Relaxed structures from a DFT study of the aqueous equilibrium [Co(C2H7NO)(H2O)4]²⁺ ⇌ [Co(C2H7NO)(OH)(H2O)3]⁺ + H⁺; ligand, in any protonation state: ethanolamine

They can include metastable forms and fragments. Learned potentials proposed many of the starting structures.

A dissolved species (2 C, 1 Co, 17 H, 1 N and 6 O atoms, charge +2, quartet), relaxed in B3LYP-D4 in a continuum of water:
27
pbc="F F F"
Co 0.854 -0.547 0.349
N -0.574 -0.393 -1.244
C -1.252 0.876 -1.595
C -2.365 1.253 -0.637
O -1.848 1.533 0.677
H -1.282 -1.123 -1.113
H -0.033 -0.699 -2.059
H -0.498 1.676 -1.637
H -1.71 0.799 -2.595
H -2.872 2.148 -1.028
H -3.104 0.436 -0.569
O 0.876 1.548 0.802
O 2.374 -0.85 1.838
O 2.47 -0.307 -1.022
O -0.711 -0.681 1.803
O 0.894 -2.683 0.219
H -2.507 2.028 1.187
H -0.057 1.86 0.789
H 1.36 2.106 0.174
H 2.105 -1.4 2.591
H 2.719 -0.031 2.228
H 3.353 -0.45 -0.643
H 2.517 0.552 -1.472
H -1.22 -1.507 1.806
H -1.342 0.036 1.558
H 1.697 -3.062 -0.173
H 0.155 -3.119 -0.235

A dissolved species (2 C, 1 Co, 15 H, 1 N and 5 O atoms, charge +2, quartet), relaxed in B3LYP-D4 in a continuum of water:
24
pbc="F F F"
Co -0.6 0.358 0.008
N 1.484 0.671 -0.194
C 2.134 -0.613 -0.538
C 1.529 -1.724 0.296
O 0.103 -1.68 0.075
H 1.702 1.377 -0.901
H 1.859 1.031 0.688
H 1.952 -0.809 -1.606
H 3.223 -0.582 -0.377
H 1.736 -1.569 1.368
H 1.925 -2.703 -0.011
O -1.262 2.38 -0.036
O -0.916 0.073 -2.072
O -0.431 0.501 2.128
O -2.686 -0.111 0.217
H -0.134 -0.089 -2.625
H -3.073 0.09 1.085
H -1.256 0.575 2.635
H -2.058 2.549 -0.567
H -0.61 3.036 -0.331
H -0.351 -2.275 0.693
H -2.921 -1.036 0.04
H 0.085 -0.198 2.563
H -1.436 0.749 -2.536

A dissolved species (2 C, 1 Co, 13 H, 1 N and 4 O atoms, charge +2, quartet), relaxed in B3LYP-D4 in a continuum of water:
21
pbc="F F F"
Co 0.406 -0.758 0.207
N 0.751 1.279 0.255
C -0.13 1.996 -0.698
C -1.523 1.407 -0.627
O -1.377 -0.01 -0.842
H 1.733 1.492 0.059
H 0.58 1.611 1.211
H -0.166 3.075 -0.483
H 0.285 1.857 -1.707
H -1.975 1.584 0.363
H -2.17 1.843 -1.402
O 0.637 -1.902 -1.473
O -0.924 -1.525 1.561
O 2.164 -1.449 1.061
H 2.249 -2.408 1.19
H 1.535 -2.099 -1.786
H -0.609 -1.719 2.46
H 0.116 -1.656 -2.256
H -1.794 -1.103 1.656
H 2.423 -1.046 1.907
H -2.212 -0.467 -0.656

A dissolved species (2 C, 1 Co, 17 H, 1 N and 6 O atoms, charge +2, quartet), relaxed in B3LYP-D4 in a continuum of water:
27
pbc="F F F"
Co 0.782 0.273 -0.653
N -0.246 -1.401 0.206
C -0.925 -1.341 1.523
C -2.257 -0.618 1.489
O -2.084 0.777 1.176
H 0.485 -2.116 0.261
H -0.906 -1.759 -0.492
H -1.129 -2.36 1.89
H -0.248 -0.859 2.243
H -2.923 -1.079 0.738
H -2.729 -0.715 2.478
O 1.058 -0.727 -2.518
O 0.521 1.553 1.047
O 2.684 -0.297 0.139
O 1.888 1.854 -1.596
O -1.11 0.977 -1.37
H -1.096 1.859 -1.776
H 1.543 2.152 -2.453
H 0.464 -1.466 -2.727
H 1.099 1.371 1.804
H 3.427 -0.301 -0.486
H -2.886 1.265 1.417
H -0.403 1.441 1.368
H -1.673 1.054 -0.563
H 1.971 2.658 -1.058
H 1.954 -1.053 -2.702
H 2.739 -1.142 0.615

A dissolved species (2 C, 1 Co, 17 H, 1 N and 6 O atoms, charge +2, quartet), relaxed in B3LYP-D4 in a continuum of water:
27
pbc="F F F"
Co -0.053 -1.106 0.201
N 1.175 2.09 -1.195
C -0.287 2.315 -1.044
C -0.746 2.156 0.395
O -0.331 0.914 0.99
H 1.495 2.396 -2.121
H 1.72 2.614 -0.5
H -0.537 3.33 -1.381
H -0.79 1.595 -1.703
H -0.36 2.978 1.016
H -1.845 2.194 0.412
O -1.571 -1.643 1.62
O 1.319 -0.5 -1.064
O -1.684 -0.774 -1.179
O 1.391 -1.537 1.781
O 0.042 -3.211 -0.26
H 1.38 1.013 -1.11
H 0.398 1.079 1.606
H -1.346 -2.343 2.254
H -1.896 -0.901 2.155
H 2.17 -0.953 -0.984
H -1.417 -0.857 -2.109
H -2.413 -1.404 -1.067
H 1.074 -1.342 2.678
H 2.219 -1.037 1.692
H 0.08 -3.413 -1.209
H 0.814 -3.655 0.125

A dissolved species (2 C, 1 Co, 17 H, 1 N and 6 O atoms, charge +2, quartet), relaxed in B3LYP-D4 in a continuum of water:
27
pbc="F F F"
Co -0.003 0.93 -0.482
N -0.895 -0.016 1.218
C -1.144 -1.475 1.295
C 0.105 -2.295 1.556
O 1.025 -2.212 0.451
H -1.797 0.463 1.295
H -0.373 0.276 2.051
H -1.843 -1.697 2.118
H -1.623 -1.798 0.359
H -0.194 -3.344 1.703
H 0.608 -1.944 2.474
O 0.869 2.008 -2.129
O 0.07 2.774 0.582
O 1.917 0.375 0.299
O -1.893 1.45 -1.314
O 0.053 -0.848 -1.684
H 1.658 -2.944 0.5
H 1.742 2.397 -1.959
H 0.975 1.481 -2.937
H 0.209 3.568 0.041
H 0.73 2.824 1.291
H 1.877 -0.606 0.394
H 2.671 0.561 -0.281
H -1.857 2.07 -2.06
H -2.443 0.71 -1.618
H -0.798 -1.126 -2.058
H 0.356 -1.583 -1.104

A dissolved species (2 C, 1 Co, 15 H, 1 N and 5 O atoms, charge +2, quartet), relaxed in B3LYP-D4 in a continuum of water:
24
pbc="F F F"
Co 0.083 0.06 0.691
N 0.421 -1.341 -0.858
C 0.393 -0.636 -2.159
C -0.747 0.362 -2.166
O -0.565 1.213 -1.015
H 1.312 -1.829 -0.742
H -0.302 -2.066 -0.835
H 1.35 -0.106 -2.278
H 0.279 -1.331 -3.005
H -0.73 0.968 -3.085
H -1.72 -0.151 -2.089
O 0.683 -1.13 2.35
O -1.941 -0.545 0.977
O -0.279 1.592 2.157
O 2.022 0.88 0.466
H 1.119 -0.649 3.072
H -2.144 -1.023 1.797
H 2.342 1.468 1.169
H -1.167 1.58 2.551
H 1.268 -1.879 2.147
H -2.369 -1.046 0.264
H 2.194 1.345 -0.37
H -1.351 1.765 -0.878
H -0.153 2.501 1.84

A dissolved species (2 C, 1 Co, 13 H, 1 N and 4 O atoms, charge +2, quartet), relaxed in B3LYP-D4 in a continuum of water:
21
pbc="F F F"
Co 0.094 -0.859 0.109
N -0.422 0.796 1.237
C 0.034 2.049 0.59
C -0.249 1.971 -0.896
O 0.359 0.751 -1.363
H -1.443 0.805 1.344
H -0.044 0.728 2.186
H 1.117 2.139 0.762
H -0.461 2.932 1.021
H -1.334 1.938 -1.089
H 0.185 2.835 -1.42
O -1.451 -1.504 -1.063
O -0.041 -2.525 1.331
O 2.109 -1.107 -0.142
H -1.59 -2.458 -1.181
H 2.488 -2.001 -0.11
H 0.565 -2.57 2.09
H 0.083 0.565 -2.275
H -1.61 -1.089 -1.927
H -0.92 -2.748 1.682
H 2.531 -0.649 -0.888

A dissolved species (2 C, 1 Co, 17 H, 1 N and 6 O atoms, charge +2, quartet), relaxed in B3LYP-D4 in a continuum of water:
27
pbc="F F F"
Co 0.066 0.937 -0.488
N -0.864 -0.009 1.193
C -1.144 -1.464 1.25
C 0.087 -2.314 1.504
O 1.008 -2.244 0.4
H -1.757 0.486 1.267
H -0.344 0.261 2.034
H -1.85 -1.681 2.068
H -1.626 -1.765 0.309
H -0.236 -3.357 1.644
H 0.597 -1.981 2.425
O 0.953 2.004 -2.132
O 0.311 2.784 0.557
O 1.963 0.319 0.291
O -1.812 1.547 -1.289
O 0.066 -0.824 -1.712
H 1.618 -2.996 0.437
H 1.81 2.423 -1.951
H 1.092 1.465 -2.927
H 0.349 2.738 1.527
H -0.336 3.479 0.355
H 1.904 -0.663 0.368
H 2.728 0.503 -0.276
H -1.752 2.17 -2.031
H -2.399 0.836 -1.595
H -0.79 -1.082 -2.087
H 0.357 -1.574 -1.143

A dissolved species with 12 outer waters (2 C, 1 Co, 39 H, 1 N and 17 O atoms, charge +2, quartet), relaxed in B3LYP-D4 in a continuum of water:
60
pbc="F F F"
Co 0.048 0.021 -0.578
N 2.163 -0.179 -0.477
C 2.536 -1.405 -1.209
C 1.623 -2.541 -0.788
O 0.255 -2.112 -0.93
H 2.654 0.63 -0.863
H 2.462 -0.252 0.499
H 2.421 -1.209 -2.284
H 3.583 -1.696 -1.027
H 1.799 -2.806 0.267
H 1.801 -3.431 -1.411
O -0.078 2.09 -0.092
O 0.382 0.525 -2.668
O -0.343 -0.458 1.508
O -2.081 0.006 -0.893
H 0.677 1.461 -2.715
H -2.506 0.756 -0.412
H -0.637 -1.398 1.558
H -1.006 2.365 0.102
H 0.256 2.637 -0.844
H -0.291 -2.568 -0.228
H -2.579 -0.819 -0.675
H 0.493 -0.383 2.044
H -0.449 0.462 -3.19
O 1.273 3.097 -2.207
H 2.149 3.084 -1.74
H 1.211 3.946 -2.667
O -1.642 -2.776 -2.912
H -0.859 -2.582 -2.353
H -1.839 -1.92 -3.347
O 3.487 2.77 -0.684
H 4.173 3.453 -0.636
H 3.078 2.737 0.217
O -2.117 -0.07 -3.63
H -2.765 0.42 -4.159
H -2.348 0.084 -2.685
O -3.238 -2.462 -0.699
H -4.185 -2.627 -0.816
H -2.799 -2.697 -1.557
O 1.912 4.638 3.342
H 1.126 4.621 3.911
H 1.856 5.488 2.878
O -0.781 -5.48 2.135
H -1.227 -5.637 2.982
H -1.076 -6.209 1.566
O -1.24 -2.997 1.072
H -1.124 -3.901 1.452
H -2.103 -2.973 0.601
O 1.967 0.008 2.802
H 1.915 0.051 3.768
H 2.062 0.947 2.496
O 2.055 2.468 1.647
H 1.97 3.256 2.233
H 1.21 2.405 1.146
O -2.144 1.101 2.904
H -1.514 0.488 2.451
H -2.816 0.527 3.301
O -2.719 2.23 0.534
H -2.671 1.917 1.475
H -3.419 2.898 0.485

A dissolved species with 12 outer waters (2 C, 1 Co, 41 H, 1 N and 18 O atoms, charge +2, quartet), relaxed in B3LYP-D4 in a continuum of water:
63
pbc="F F F"
Co -0.232 -0.664 -0.293
N -1.967 -0.696 -1.578
C -2.627 0.52 -2.104
C -3.487 1.224 -1.068
O -2.693 1.665 0.036
H -2.67 -1.287 -1.125
H -1.639 -1.248 -2.374
H -1.851 1.203 -2.48
H -3.284 0.264 -2.952
H -3.977 2.087 -1.547
H -4.275 0.54 -0.705
O -0.091 1.482 -0.257
O 1.454 -0.754 1.076
O 1.15 -0.715 -1.907
O -1.589 -0.404 1.403
O -0.397 -2.808 -0.182
H -3.109 2.428 0.521
H -1.02 1.82 -0.297
H 0.447 1.868 -0.977
H 1.14 -0.543 1.988
H 2.131 -0.056 0.879
H 1.874 -1.396 -1.829
H 1.594 0.164 -2.011
H -2.148 -1.218 1.485
H -2.17 0.334 1.095
H 0.432 -3.205 0.171
H -0.544 -3.226 -1.078
O 0.031 -1.778 -4.194
H 0.428 -1.27 -3.447
H -0.648 -1.196 -4.568
O 2.14 1.798 -1.819
H 2.667 2.308 -2.451
H 2.656 1.754 -0.975
O -0.778 -3.869 -2.61
H -0.568 -3.149 -3.255
H -1.707 -4.095 -2.77
O -2.724 -2.854 1.29
H -2.698 -3.411 2.082
H -1.895 -3.055 0.797
O 0.882 2.53 2.103
H 0.515 2.187 1.254
H 0.723 1.788 2.724
O 2.127 -3.351 0.752
H 2.05 -2.416 1.063
H 2.476 -3.87 1.491
O 3.102 1.376 0.679
H 4.033 1.38 1.008
H 2.581 1.941 1.287
O -1.104 4.393 2.605
H -0.383 3.727 2.473
H -1.149 4.529 3.564
O 0.217 0.109 3.359
H -0.605 -0.08 2.846
H 0.108 -0.305 4.228
O -3.506 3.775 1.441
H -2.659 3.992 1.91
H -4.14 3.569 2.144
O 2.977 -2.68 -1.759
H 2.824 -3.035 -0.852
H 3.899 -2.383 -1.764
O 5.72 1.294 1.492
H 5.848 0.802 2.319
H 6.109 2.166 1.665

A dissolved species (2 C, 1 Co, 16 H, 1 N and 6 O atoms, charge +1, quartet), relaxed in B3LYP-D4 in a continuum of water:
26
pbc="F F F"
Co -0.784 -0.499 -0.084
N 1.306 -0.554 0.446
C 2.222 0.531 0.025
C 1.876 1.879 0.647
O 0.632 2.424 0.214
H 1.351 -0.651 1.464
H 1.66 -1.441 0.078
H 2.187 0.604 -1.073
H 3.261 0.29 0.309
H 1.881 1.789 1.749
H 2.667 2.593 0.371
O -0.514 0.919 -1.731
O -2.891 -0.683 -0.708
O -1.265 0.938 1.208
O -1.051 -2.16 1.351
O -0.52 -2.088 -1.54
H -0.116 1.937 0.693
H -1.356 1.279 -2.049
H -0.059 1.667 -1.272
H -3.033 -0.652 -1.668
H -3.423 0.046 -0.351
H -1.019 0.701 2.114
H -0.826 -1.913 2.262
H -1.973 -2.462 1.397
H 0.214 -2.705 -1.392
H -0.427 -1.79 -2.459

A dissolved species (2 C, 1 Co, 14 H, 1 N and 5 O atoms, charge +1, quartet), relaxed in B3LYP-D4 in a continuum of water:
23
pbc="F F F"
Co 0.156 0.765 -0.016
N -0.876 -0.759 -1.119
C -0.641 -2.072 -0.485
C 0.809 -2.181 -0.056
O 1.083 -1.064 0.811
H -1.88 -0.579 -1.194
H -0.516 -0.761 -2.076
H -0.885 -2.911 -1.157
H -1.294 -2.147 0.398
H 1.479 -2.138 -0.931
H 0.982 -3.127 0.48
O -0.961 2.571 -0.573
O 1.121 1.995 1.548
O 1.584 1.148 -1.296
O -1.442 0.552 1.472
H 2.038 -0.991 0.96
H -1.897 2.412 -0.776
H -0.596 2.975 -1.376
H 0.675 2.844 1.696
H 2.024 2.232 1.282
H 1.937 0.341 -1.696
H -1.464 -0.311 1.916
H -1.439 1.207 2.188

A dissolved species (2 C, 1 Co, 12 H, 1 N and 4 O atoms, charge +1, quartet), relaxed in B3LYP-D4 in a continuum of water:
20
pbc="F F F"
Co -0.474 0.777 0.532
N 0.21 0.215 -1.361
C 0.857 -1.116 -1.332
C 0.02 -2.067 -0.502
O -0.138 -1.467 0.794
H 0.857 0.913 -1.737
H -0.588 0.202 -2.003
H 1.85 -0.998 -0.873
H 0.993 -1.528 -2.344
H 0.522 -3.043 -0.414
H -0.971 -2.217 -0.964
O -0.496 2.908 0.373
O 1.202 0.869 1.758
O -2.295 0.619 1.062
H 1.46 0.025 2.164
H -2.588 -0.288 1.232
H -1.152 3.267 -0.247
H -0.846 -1.915 1.282
H 1.229 1.532 2.467
H 0.347 3.314 0.113

A dissolved species (2 C, 1 Co, 14 H, 1 N and 5 O atoms, charge +1, quartet), relaxed in B3LYP-D4 in a continuum of water:
23
pbc="F F F"
Co -0.565 -0.2 0.188
N 1.558 -0.411 -0.066
C 2.046 0.971 -0.286
C 0.989 1.739 -1.084
O -0.266 1.631 -0.467
H 2.052 -0.851 0.712
H 1.75 -0.989 -0.888
H 3.025 0.987 -0.797
H 2.169 1.442 0.702
H 1.312 2.796 -1.172
H 0.969 1.332 -2.121
O -2.728 0.056 0.453
O -0.895 -1.021 -1.847
O -0.979 -2.234 0.816
O -0.383 0.308 2.312
H -0.255 -0.682 -2.493
H -2.983 0.991 0.518
H -1.387 -2.334 1.691
H 0.081 1.151 2.435
H -0.82 -1.987 -1.902
H -1.235 0.42 2.765
H -3.246 -0.291 -0.291
H -0.21 -2.826 0.823

A dissolved species with 12 outer waters (2 C, 1 Co, 38 H, 1 N and 17 O atoms, charge +1, quartet), relaxed in B3LYP-D4 in a continuum of water:
59
pbc="F F F"
Co -0.525 -0.078 0.364
N -1.638 -1.822 -0.171
C -1.346 -2.892 0.804
C 0.143 -2.938 1.095
O 0.559 -1.631 1.522
H -2.645 -1.643 -0.196
H -1.365 -2.118 -1.111
H -1.676 -3.881 0.448
H -1.897 -2.666 1.728
H 0.706 -3.218 0.192
H 0.352 -3.678 1.884
O -1.63 1.456 -0.741
O 0.657 1.408 1.349
O 0.752 -0.316 -1.214
O -1.968 0.178 1.993
H 1.555 -1.544 1.42
H -2.616 1.474 -0.667
H -1.392 1.391 -1.695
H 0.297 2.31 1.211
H 1.611 1.444 1.089
H 1.583 0.166 -1.103
H -1.553 -0.141 2.83
H -2.284 1.098 2.154
O -0.5 -1.009 3.972
H 0.031 -1.276 3.184
H 0.071 -0.406 4.471
O 1.356 -2.577 -2.316
H 1.272 -2.443 -3.271
H 1.076 -1.693 -1.893
O 2.235 1.742 -3.824
H 1.29 1.497 -3.672
H 2.445 1.401 -4.706
O -4.427 -0.87 1.107
H -4.608 -0.061 0.587
H -3.58 -0.64 1.546
O 3.283 1.36 0.696
H 3.908 2.004 1.061
H 3.526 1.239 -0.265
O 3.822 -2.007 -1.394
H 4.518 -2.627 -1.66
H 2.979 -2.337 -1.807
O -3.008 2.722 2.114
H -3.311 3.176 2.915
H -2.278 3.268 1.737
O 3.173 -1.366 1.237
H 3.436 -1.685 0.343
H 3.285 -0.39 1.175
O 3.914 0.766 -1.835
H 3.3 1.041 -2.556
H 3.898 -0.217 -1.805
O -4.277 1.692 -0.104
H -4.855 2.291 -0.599
H -4.014 2.179 0.712
O -0.863 3.63 0.694
H -1.139 2.998 -0.014
H -0.645 4.465 0.253
O -0.339 0.992 -3.117
H -0.758 0.386 -3.747
H 0.104 0.399 -2.401

A dissolved species with 12 outer waters (2 C, 1 Co, 40 H, 1 N and 18 O atoms, charge +1, quartet), relaxed in B3LYP-D4 in a continuum of water:
62
pbc="F F F"
Co 0.131 -0.173 -0.443
N 2.183 0.25 0.131
C 2.92 1.461 -0.288
C 2.326 2.737 0.291
O 1.008 3.009 -0.185
H 2.213 0.176 1.152
H 2.682 -0.573 -0.212
H 2.91 1.51 -1.386
H 3.975 1.407 0.033
H 2.318 2.684 1.395
H 2.962 3.585 0
O 0.129 1.27 -2.12
O -1.802 -1.019 -0.969
O -0.691 1.233 0.805
O 0.246 -1.636 1.154
O 0.836 -1.62 -1.882
H 0.354 2.403 0.278
H -0.766 1.573 -2.416
H 0.52 2.062 -1.687
H -2.176 -0.804 -1.863
H -2.464 -0.716 -0.306
H -0.367 1.142 1.713
H 0.033 -1.297 2.069
H -0.366 -2.383 0.965
H 1.229 -2.467 -1.569
H 1.416 -1.236 -2.576
O -0.141 -0.874 3.67
H -1.107 -1.022 3.804
H 0.325 -1.655 4.044
O -2.392 3.161 -0.144
H -1.795 2.486 0.27
H -1.844 3.976 -0.172
O -3.057 0.074 1.211
H -2.204 0.595 1.114
H -3.772 0.716 1.092
O 1.522 -4.048 -0.812
H 2 -3.888 0.033
H 2.003 -4.754 -1.269
O -1.22 -3.634 -0.079
H -1.496 -2.84 -0.584
H -0.357 -3.894 -0.461
O 1.504 -3.048 4.327
H 1.893 -3.171 3.432
H 1.063 -3.889 4.524
O -0.503 5.267 -0.208
H -0.429 5.695 -1.074
H 0.172 4.545 -0.219
O -2.881 -1.163 3.658
H -3.369 -0.645 4.316
H -3.023 -0.691 2.8
O 2.028 0.06 -3.714
H 1.331 0.621 -3.301
H 1.746 -0.066 -4.632
O -2.359 2.268 -2.677
H -2.402 3.024 -3.281
H -2.452 2.64 -1.754
O -2.885 -0.328 -3.347
H -2.321 -0.549 -4.103
H -2.767 0.642 -3.211
O 2.445 -3.112 1.648
H 1.716 -2.467 1.448
H 3.268 -2.606 1.568
